Relaxed structures from a DFT study of Ta on Ru's site at the top of the slip by 1/3[1-100] on (0001) in Ru (P63/mmc)

They can include metastable forms and reference structures, such as a clean host or a free molecule. Learned potentials proposed many of the starting structures, and made any amorphous part.

A guest at one site (Ru119Ta), relaxed in r2SCAN with the slip held:
120
Lattice="8.1128 -4.6839 0 0 9.3679 0 0 0.8743 21.4274" pbc="T T T"
Ru 5.409 -1.562 0.985
Ru 1.352 0.779 0.991
Ru 4.056 0.779 0.991
Ru 6.763 0.781 0.987
Ru 0 3.122 0.996
Ru 2.704 3.124 0.985
Ru 5.408 3.122 0.996
Ru 1.35 5.466 0.987
Ru 4.058 5.466 0.987
Ru 6.759 5.465 0.987
Ru -0.001 7.805 0.985
Ru 2.704 7.808 0.993
Ru 8.109 -3.118 3.119
Ru 4.052 -0.786 3.127
Ru 6.762 -0.783 3.137
Ru 2.704 1.562 3.146
Ru 5.412 1.566 3.119
Ru 1.343 3.903 3.12
Ru 4.066 3.903 3.12
Ru 6.759 3.901 3.137
Ru -0.001 6.246 3.132
Ru 2.704 6.247 3.135
Ru 5.409 6.246 3.132
Ru 1.356 8.582 3.127
Ru 5.41 -1.564 5.248
Ru 1.352 0.78 5.25
Ru 4.056 0.78 5.25
Ru 6.76 0.778 5.246
Ru 2.704 3.138 5.223
Ru 8.111 3.12 5.248
Ru 1.348 5.465 5.245
Ru 4.06 5.465 5.245
Ru 6.762 5.462 5.246
Ru 0.01 3.118 5.262
Ru 5.399 3.118 5.262
Ru 2.704 7.81 5.257
Ru 2.704 6.237 7.344
Ru 8.067 -3.12 7.352
Ru 4.057 -0.803 7.366
Ru 6.765 -0.778 7.355
Ru 5.455 1.564 7.352
Ru 8.104 1.562 7.359
Ru 1.322 3.927 7.357
Ru 4.087 3.927 7.357
Ru 6.757 3.906 7.355
Ru 5.418 6.246 7.359
Ru 1.352 8.565 7.366
Ta 2.704 1.554 7.466
Ru 2.704 3.974 9.64
Ru 6.779 -3.024 9.677
Ru 2.704 -0.678 9.675
Ru 5.408 -0.688 9.668
Ru 8.106 -0.685 9.669
Ru 1.295 1.651 9.718
Ru 4.114 1.651 9.718
Ru 6.742 1.66 9.677
Ru 5.415 3.999 9.669
Ru 1.378 6.343 9.657
Ru 4.03 6.343 9.657
Ru 0.001 8.68 9.668
Ru 5.403 -2.249 11.771
Ru 8.106 -2.238 11.792
Ru 1.352 0.084 11.787
Ru 4.057 0.084 11.787
Ru 6.759 0.094 11.777
Ru 2.704 2.437 11.774
Ru 5.416 2.446 11.792
Ru 1.356 4.777 11.764
Ru 4.052 4.777 11.764
Ru 6.763 4.778 11.777
Ru 0.005 7.119 11.771
Ru 2.704 7.118 11.776
Ru 6.756 -3.029 13.891
Ru 2.704 -0.688 13.9
Ru 5.409 -0.689 13.892
Ru 1.353 1.655 13.897
Ru 4.055 1.655 13.897
Ru 6.765 1.655 13.891
Ru 0.002 4.001 13.894
Ru 2.704 3.998 13.888
Ru 5.406 4.001 13.894
Ru 1.351 6.336 13.889
Ru 4.057 6.336 13.889
Ru 0 8.679 13.892
Ru 5.409 -2.249 16.038
Ru 1.351 0.093 16.036
Ru 4.057 0.093 16.036
Ru 6.76 0.093 16.036
Ru -0.001 2.438 16.032
Ru 2.704 2.436 16.035
Ru 5.409 2.438 16.032
Ru 1.351 4.778 16.035
Ru 4.057 4.778 16.035
Ru 6.761 4.777 16.036
Ru 0 7.119 16.038
Ru 2.704 7.12 16.035
Ru 6.762 -3.029 18.166
Ru 2.704 -0.686 18.166
Ru 5.408 -0.687 18.167
Ru 1.354 1.656 18.164
Ru 4.055 1.656 18.164
Ru 6.76 1.655 18.166
Ru 0.001 3.997 18.167
Ru 2.704 3.997 18.16
Ru 5.408 3.997 18.167
Ru 1.352 6.338 18.166
Ru 4.057 6.338 18.166
Ru 0 8.681 18.167
Ru 5.409 -2.248 20.286
Ru 1.354 0.093 20.285
Ru 4.055 0.093 20.285
Ru 6.762 0.093 20.286
Ru 0.001 2.437 20.284
Ru 2.704 2.437 20.3
Ru 5.407 2.437 20.284
Ru 1.351 4.776 20.285
Ru 4.057 4.776 20.285
Ru 6.759 4.777 20.286
Ru 0 7.12 20.286
Ru 2.704 7.121 20.283

A guest at one site (Ru119Ta), relaxed in r2SCAN with the slip held:
120
Lattice="8.1128 -4.6839 0 0 9.3679 0 0 0.8743 21.4274" pbc="T T T"
Ru 5.407 -1.56 0.988
Ru 1.352 0.779 1.006
Ru 4.063 0.772 0.979
Ru 6.76 0.78 0.988
Ru 0.003 3.133 0.977
Ru 2.701 3.133 0.977
Ru 5.41 3.124 0.988
Ru 8.102 3.121 0.978
Ru 1.352 5.463 0.989
Ru 4.058 5.464 0.988
Ru 6.754 5.456 0.979
Ru 2.715 7.805 0.978
Ru 8.1 -3.117 3.108
Ru 4.052 -0.777 3.139
Ru 6.758 -0.782 3.133
Ru 2.717 1.567 3.108
Ru 5.407 1.563 3.134
Ru 8.112 1.561 3.131
Ru 1.352 3.898 3.135
Ru 4.059 3.902 3.133
Ru 6.765 3.907 3.139
Ru 2.705 6.245 3.131
Ru 5.41 6.247 3.134
Ru 1.352 8.573 3.113
Ru 1.352 5.466 5.245
Ru 5.409 -1.56 5.254
Ru 8.109 -1.538 5.254
Ta 1.352 0.78 5.308
Ru 4.069 0.772 5.264
Ru 6.758 0.78 5.254
Ru 2.708 3.146 5.254
Ru 5.408 3.124 5.254
Ru 8.095 3.107 5.258
Ru 4.059 5.464 5.254
Ru 6.748 5.456 5.264
Ru 2.722 7.791 5.258
Ru 1.352 3.909 7.348
Ru 8.079 -3.096 7.418
Ru 4.043 -0.783 7.366
Ru 6.753 -0.77 7.356
Ru 2.738 1.588 7.418
Ru 5.404 1.566 7.365
Ru 4.064 3.914 7.356
Ru 6.774 3.901 7.366
Ru 0.008 6.231 7.355
Ru 2.696 6.231 7.355
Ru 5.413 6.25 7.365
Ru 1.352 8.529 7.414
Ru 6.746 -3.029 9.688
Ru 2.72 -0.675 9.688
Ru 5.403 -0.689 9.668
Ru 1.352 1.627 9.663
Ru 4.071 1.655 9.688
Ru 6.768 1.656 9.67
Ru 0.006 3.995 9.66
Ru 2.698 3.995 9.66
Ru 5.414 3.995 9.668
Ru 8.097 4.009 9.688
Ru 1.352 6.348 9.668
Ru 4.049 6.34 9.67
Ru 5.404 -2.248 11.777
Ru 1.352 0.094 11.781
Ru 4.059 0.095 11.781
Ru 6.764 0.091 11.768
Ru 0.003 2.437 11.775
Ru 2.701 2.437 11.775
Ru 5.413 2.436 11.777
Ru 8.111 2.434 11.774
Ru 1.352 4.777 11.767
Ru 4.053 4.775 11.768
Ru 6.758 4.779 11.781
Ru 2.706 7.118 11.774
Ru 6.761 -3.028 13.891
Ru 2.706 -0.688 13.894
Ru 5.41 -0.686 13.89
Ru 1.352 1.654 13.89
Ru 4.056 1.656 13.891
Ru 6.762 1.653 13.891
Ru 0.001 3.999 13.888
Ru 2.704 3.999 13.888
Ru 5.407 3.998 13.89
Ru 8.111 3.996 13.894
Ru 1.352 6.337 13.889
Ru 4.055 6.337 13.891
Ru 5.408 -2.248 16.033
Ru 1.352 0.094 16.034
Ru 4.056 0.094 16.033
Ru 6.761 0.093 16.033
Ru 0.001 2.435 16.031
Ru 2.703 2.435 16.031
Ru 5.409 2.436 16.033
Ru 8.112 2.435 16.033
Ru 1.352 4.778 16.032
Ru 4.056 4.777 16.033
Ru 6.761 4.778 16.033
Ru 2.705 7.119 16.033
Ru 6.763 -3.03 18.164
Ru 2.705 -0.686 18.163
Ru 5.408 -0.687 18.161
Ru 1.352 1.655 18.169
Ru 4.054 1.654 18.164
Ru 6.76 1.655 18.165
Ru 0.002 3.997 18.161
Ru 2.703 3.997 18.161
Ru 5.409 3.997 18.161
Ru 8.112 3.998 18.163
Ru 1.352 6.337 18.161
Ru 4.057 6.339 18.165
Ru 5.408 -2.248 20.281
Ru 1.352 0.095 20.288
Ru 4.055 0.094 20.286
Ru 6.76 0.095 20.28
Ru 0.001 2.436 20.288
Ru 2.703 2.436 20.288
Ru 5.41 2.436 20.281
Ru 1.352 4.776 20.285
Ru 4.057 4.779 20.28
Ru 6.762 4.778 20.286
Ru -0.001 7.118 20.28
Ru 2.705 7.118 20.28

A guest at one site (Ru119Ta), relaxed in r2SCAN with the slip held:
120
Lattice="8.1128 -4.6839 0 0 9.3679 0 0 0.8743 21.4274" pbc="T T T"
Ru 5.411 -1.56 0.987
Ru 1.335 0.771 0.964
Ru 4.074 0.771 0.964
Ru 6.76 0.778 0.986
Ru 0.003 3.121 0.994
Ru 2.704 3.142 0.965
Ru 5.406 3.121 0.994
Ru 8.111 3.124 0.987
Ru 1.353 5.466 0.987
Ru 4.055 5.466 0.987
Ru 6.762 5.462 0.986
Ru 2.704 7.808 0.991
Ru 8.087 -3.112 3.14
Ru 4.06 -0.808 3.139
Ru 6.76 -0.781 3.141
Ta 2.704 1.563 3.134
Ru 5.434 1.572 3.14
Ru 1.33 3.921 3.138
Ru 4.079 3.921 3.138
Ru 6.761 3.903 3.141
Ru 0 6.245 3.142
Ru 2.704 6.244 3.14
Ru 5.408 6.245 3.142
Ru 1.348 8.56 3.139
Ru 5.41 -1.559 5.265
Ru 1.339 0.77 5.29
Ru 4.069 0.77 5.29
Ru 6.76 0.777 5.268
Ru 0.004 3.123 5.262
Ru 2.704 3.138 5.282
Ru 5.405 3.123 5.262
Ru 8.111 3.125 5.265
Ru 1.355 5.468 5.264
Ru 4.054 5.468 5.264
Ru 6.761 5.461 5.268
Ru 2.704 7.809 5.259
Ru 2.704 1.569 7.35
Ru 8.095 -3.115 7.379
Ru 4.052 -0.795 7.385
Ru 6.761 -0.785 7.364
Ru 5.426 1.569 7.379
Ru 8.111 1.562 7.365
Ru 1.345 3.91 7.383
Ru 4.063 3.91 7.383
Ru 6.76 3.899 7.364
Ru 2.704 6.247 7.36
Ru 5.411 6.246 7.365
Ru 1.357 8.572 7.385
Ru 6.757 -3.029 9.671
Ru 2.704 -0.689 9.679
Ru 5.411 -0.684 9.674
Ru 1.353 1.652 9.668
Ru 4.055 1.652 9.668
Ru 6.764 1.655 9.671
Ru 0 3.999 9.672
Ru 2.704 3.992 9.668
Ru 5.408 3.999 9.672
Ru 8.111 3.999 9.674
Ru 1.352 6.341 9.667
Ru 4.057 6.341 9.667
Ru 5.408 -2.248 11.774
Ru 1.352 0.093 11.774
Ru 4.057 0.093 11.774
Ru 6.761 0.094 11.775
Ru 0.002 2.436 11.77
Ru 2.704 2.434 11.768
Ru 5.407 2.436 11.77
Ru 1.352 4.778 11.772
Ru 4.056 4.778 11.772
Ru 6.76 4.778 11.775
Ru 0.001 7.12 11.774
Ru 2.704 7.119 11.773
Ru 6.761 -3.029 13.887
Ru 2.704 -0.686 13.889
Ru 5.408 -0.687 13.888
Ru 1.354 1.656 13.887
Ru 4.054 1.656 13.887
Ru 6.76 1.655 13.887
Ru 0.002 3.996 13.888
Ru 2.704 3.995 13.887
Ru 5.407 3.996 13.888
Ru 1.351 6.339 13.888
Ru 4.057 6.339 13.888
Ru 0 8.681 13.888
Ru 5.409 -2.248 16.031
Ru 1.353 0.093 16.03
Ru 4.056 0.093 16.03
Ru 6.761 0.093 16.029
Ru 0.001 2.437 16.029
Ru 2.704 2.436 16.038
Ru 5.408 2.437 16.029
Ru 1.351 4.777 16.029
Ru 4.058 4.777 16.029
Ru 6.76 4.777 16.029
Ru 0 7.12 16.031
Ru 2.704 7.12 16.028
Ru 6.76 -3.029 18.158
Ru 2.704 -0.686 18.161
Ru 5.409 -0.688 18.159
Ru 1.352 1.655 18.162
Ru 4.056 1.655 18.162
Ru 6.762 1.655 18.158
Ru 0.002 3.996 18.162
Ru 2.704 3.998 18.162
Ru 5.407 3.996 18.162
Ru 1.351 6.34 18.159
Ru 4.057 6.34 18.159
Ru -0.001 8.68 18.159
Ru 5.409 -2.248 20.281
Ru 8.106 -2.241 20.275
Ru 1.356 0.085 20.275
Ru 4.052 0.085 20.275
Ru 6.762 0.093 20.283
Ru 2.704 2.436 20.298
Ru 5.415 2.443 20.275
Ru 1.342 4.779 20.274
Ru 4.067 4.779 20.274
Ru 6.759 4.777 20.283
Ru 0 7.12 20.281
Ru 2.704 7.12 20.281

A guest at one site (Ru119Ta), relaxed in r2SCAN with the slip held:
120
Lattice="8.1128 -4.6839 0 0 9.3679 0 0 0.8743 21.4274" pbc="T T T"
Ru 5.409 -1.562 0.994
Ru 8.11 -1.534 0.995
Ta 1.352 0.782 0.992
Ru 4.083 0.77 0.994
Ru 6.762 0.781 0.994
Ru 2.707 3.15 0.995
Ru 5.408 3.122 0.994
Ru 8.092 3.106 0.993
Ru 1.352 5.466 0.995
Ru 4.056 5.465 0.994
Ru 6.735 5.454 0.994
Ru 2.725 7.79 0.993
Ru 4.052 -0.778 3.141
Ru 6.759 -0.782 3.146
Ru 5.409 1.563 3.148
Ru 1.352 3.901 3.142
Ru 4.058 3.902 3.146
Ru 6.765 3.906 3.141
Ru 0 6.246 3.148
Ru 2.704 6.246 3.148
Ru 5.409 6.247 3.148
Ru 8.097 -3.115 3.17
Ru 2.72 1.569 3.17
Ru 1.352 8.568 3.173
Ru 5.408 -1.56 5.262
Ru 1.352 0.78 5.259
Ru 4.061 0.773 5.274
Ru 6.761 0.779 5.266
Ru 0.004 3.133 5.272
Ru 2.701 3.133 5.272
Ru 5.409 3.123 5.262
Ru 8.101 3.12 5.274
Ru 1.352 5.467 5.261
Ru 4.056 5.463 5.266
Ru 6.756 5.457 5.274
Ru 2.716 7.804 5.274
Ru 8.112 -3.118 7.368
Ru 4.053 -0.779 7.369
Ru 6.759 -0.781 7.37
Ru 2.705 1.566 7.368
Ru 5.41 1.56 7.371
Ru 8.112 1.559 7.37
Ru 1.352 3.904 7.364
Ru 4.058 3.903 7.37
Ru 6.765 3.905 7.369
Ru 2.705 6.243 7.37
Ru 5.407 6.244 7.371
Ru 1.352 8.581 7.366
Ru 6.76 -3.029 9.667
Ru 2.705 -0.685 9.669
Ru 5.41 -0.687 9.667
Ru 1.352 1.649 9.664
Ru 4.057 1.655 9.667
Ru 6.761 1.655 9.671
Ru 0 3.998 9.667
Ru 2.704 3.998 9.667
Ru 5.407 3.997 9.667
Ru 1.352 6.34 9.669
Ru 4.056 6.339 9.671
Ru -0.001 8.683 9.669
Ru 5.41 -2.248 11.769
Ru 1.352 0.094 11.771
Ru 4.056 0.094 11.77
Ru 6.762 0.093 11.768
Ru 0.002 2.435 11.768
Ru 2.702 2.435 11.768
Ru 5.408 2.436 11.769
Ru 1.352 4.777 11.769
Ru 4.055 4.777 11.768
Ru 6.761 4.778 11.77
Ru 0 7.12 11.77
Ru 2.705 7.12 11.77
Ru 6.762 -3.03 13.884
Ru 2.705 -0.686 13.884
Ru 5.408 -0.687 13.883
Ru 1.352 1.655 13.894
Ru 4.055 1.654 13.884
Ru 6.76 1.655 13.884
Ru 0.002 3.997 13.884
Ru 2.702 3.997 13.884
Ru 5.409 3.997 13.883
Ru 8.112 3.998 13.884
Ru 1.352 6.338 13.883
Ru 4.057 6.339 13.884
Ru 5.407 -2.248 16.025
Ru 1.352 0.092 16.029
Ru 4.056 0.094 16.029
Ru 6.76 0.095 16.025
Ru 0 2.436 16.029
Ru 2.704 2.436 16.029
Ru 5.41 2.436 16.025
Ru 8.112 2.434 16.026
Ru 1.352 4.777 16.028
Ru 4.057 4.779 16.025
Ru 6.761 4.778 16.029
Ru 2.705 7.118 16.026
Ru 6.754 -3.038 18.15
Ru 4.063 1.646 18.15
Ru 0.005 4.007 18.149
Ru 2.7 4.007 18.149
Ru 2.716 -0.688 18.15
Ru 5.408 -0.687 18.161
Ru 1.352 1.655 18.172
Ru 6.76 1.655 18.159
Ru 5.409 3.997 18.161
Ru 8.101 3.996 18.15
Ru 1.352 6.339 18.16
Ru 4.057 6.338 18.159
Ru 5.409 -2.246 20.281
Ru 8.097 -2.239 20.259
Ru 1.352 0.075 20.258
Ru 4.054 0.096 20.29
Ru 6.759 0.093 20.281
Ru 2.72 2.445 20.259
Ru 5.408 2.438 20.281
Ru 1.352 4.775 20.288
Ru 4.058 4.776 20.281
Ru 6.764 4.78 20.29
Ru 0.002 7.118 20.28
Ru 2.702 7.118 20.28

A guest at one site (Ru119Ta), relaxed in r2SCAN with the slip held:
120
Lattice="8.1128 -4.6839 0 0 9.3679 0 0 0.8743 21.4274" pbc="T T T"
Ru 5.408 -1.56 0.999
Ru 1.352 0.78 0.986
Ru 4.064 0.772 1.011
Ru 6.76 0.78 1.002
Ru 0.004 3.134 1.01
Ru 2.7 3.134 1.01
Ru 5.409 3.124 0.999
Ru 8.101 3.12 1.011
Ru 1.352 5.464 1
Ru 4.057 5.464 1.002
Ru 6.753 5.456 1.011
Ru 2.716 7.804 1.011
Ru 4.055 -0.78 3.145
Ru 6.76 -0.779 3.148
Ru 0.001 1.562 3.142
Ru 2.704 1.562 3.142
Ru 5.41 1.561 3.148
Ru 8.111 1.559 3.147
Ru 1.352 3.902 3.145
Ru 4.057 3.905 3.148
Ru 6.762 3.904 3.145
Ru 2.706 6.243 3.147
Ru 5.407 6.245 3.148
Ru 1.352 8.587 3.143
Ru 5.408 -1.561 5.262
Ru 1.352 0.781 5.256
Ru 4.054 0.78 5.262
Ru 6.76 0.781 5.261
Ru 0.001 3.123 5.262
Ru 2.704 3.123 5.262
Ru 5.409 3.123 5.262
Ru 1.352 5.464 5.261
Ru 4.057 5.465 5.261
Ru 6.763 5.464 5.262
Ru 0 7.806 5.261
Ru 2.704 7.806 5.261
Ru 4.056 -0.781 7.363
Ru 6.761 -0.779 7.363
Ru 0.002 1.561 7.366
Ru 2.702 1.561 7.366
Ru 5.407 1.561 7.362
Ru 1.352 3.905 7.361
Ru 4.056 3.904 7.363
Ru 6.762 3.903 7.363
Ru 0 6.244 7.361
Ru 2.704 6.244 7.361
Ru 5.41 6.245 7.362
Ru 1.352 8.587 7.363
Ru 6.76 -3.031 9.661
Ru 2.703 -0.685 9.66
Ru 5.409 -0.686 9.66
Ru 1.352 1.656 9.674
Ru 4.057 1.653 9.661
Ru 6.761 1.656 9.663
Ru 0.001 3.995 9.66
Ru 2.703 3.995 9.66
Ru 5.408 3.998 9.66
Ru 1.352 6.338 9.66
Ru 4.056 6.34 9.663
Ru 0.001 8.683 9.66
Ru 5.408 -2.247 11.762
Ru 1.352 0.094 11.768
Ru 4.056 0.094 11.764
Ru 6.76 0.094 11.761
Ru 0 2.435 11.768
Ru 2.704 2.435 11.768
Ru 5.409 2.437 11.762
Ru 1.352 4.778 11.763
Ru 4.057 4.778 11.761
Ru 6.761 4.778 11.764
Ru 0 7.118 11.762
Ru 2.704 7.118 11.762
Ru 6.754 -3.037 13.872
Ru 2.716 -0.687 13.872
Ru 5.408 -0.686 13.881
Ru 4.063 1.646 13.872
Ru 1.352 1.654 13.898
Ru 6.76 1.654 13.879
Ru 0.004 4.007 13.871
Ru 2.7 4.007 13.871
Ru 5.409 3.998 13.881
Ru 8.101 3.997 13.872
Ru 1.352 6.337 13.882
Ru 4.057 6.338 13.879
Ru 5.409 -2.246 16.025
Ru 8.096 -2.238 16.001
Ru 1.352 0.073 16.001
Ru 4.053 0.095 16.032
Ru 6.758 0.093 16.027
Ru 2.721 2.446 16.001
Ru 5.408 2.438 16.025
Ru 1.352 4.776 16.032
Ru 4.059 4.777 16.027
Ru 6.764 4.779 16.032
Ru 0.001 7.118 16.026
Ru 2.703 7.118 16.026
Ru 6.736 -3.039 18.166
Ru 2.725 -0.703 18.165
Ru 5.409 -0.688 18.167
Ru 8.111 -0.661 18.165
Ru 4.081 1.645 18.166
Ta 1.352 1.655 18.161
Ru 6.761 1.655 18.166
Ru 2.706 4.023 18.165
Ru 5.408 3.996 18.167
Ru 8.092 3.981 18.165
Ru 1.352 6.341 18.168
Ru 4.056 6.339 18.166
Ru 5.409 -2.246 20.296
Ru 8.097 -2.24 20.32
Ru 1.352 0.075 20.319
Ru 4.053 0.096 20.29
Ru 6.758 0.093 20.295
Ru 2.72 2.444 20.32
Ru 5.408 2.438 20.296
Ru 1.352 4.775 20.29
Ru 4.059 4.777 20.295
Ru 6.764 4.779 20.29
Ru 0.002 7.118 20.296
Ru 2.703 7.118 20.296
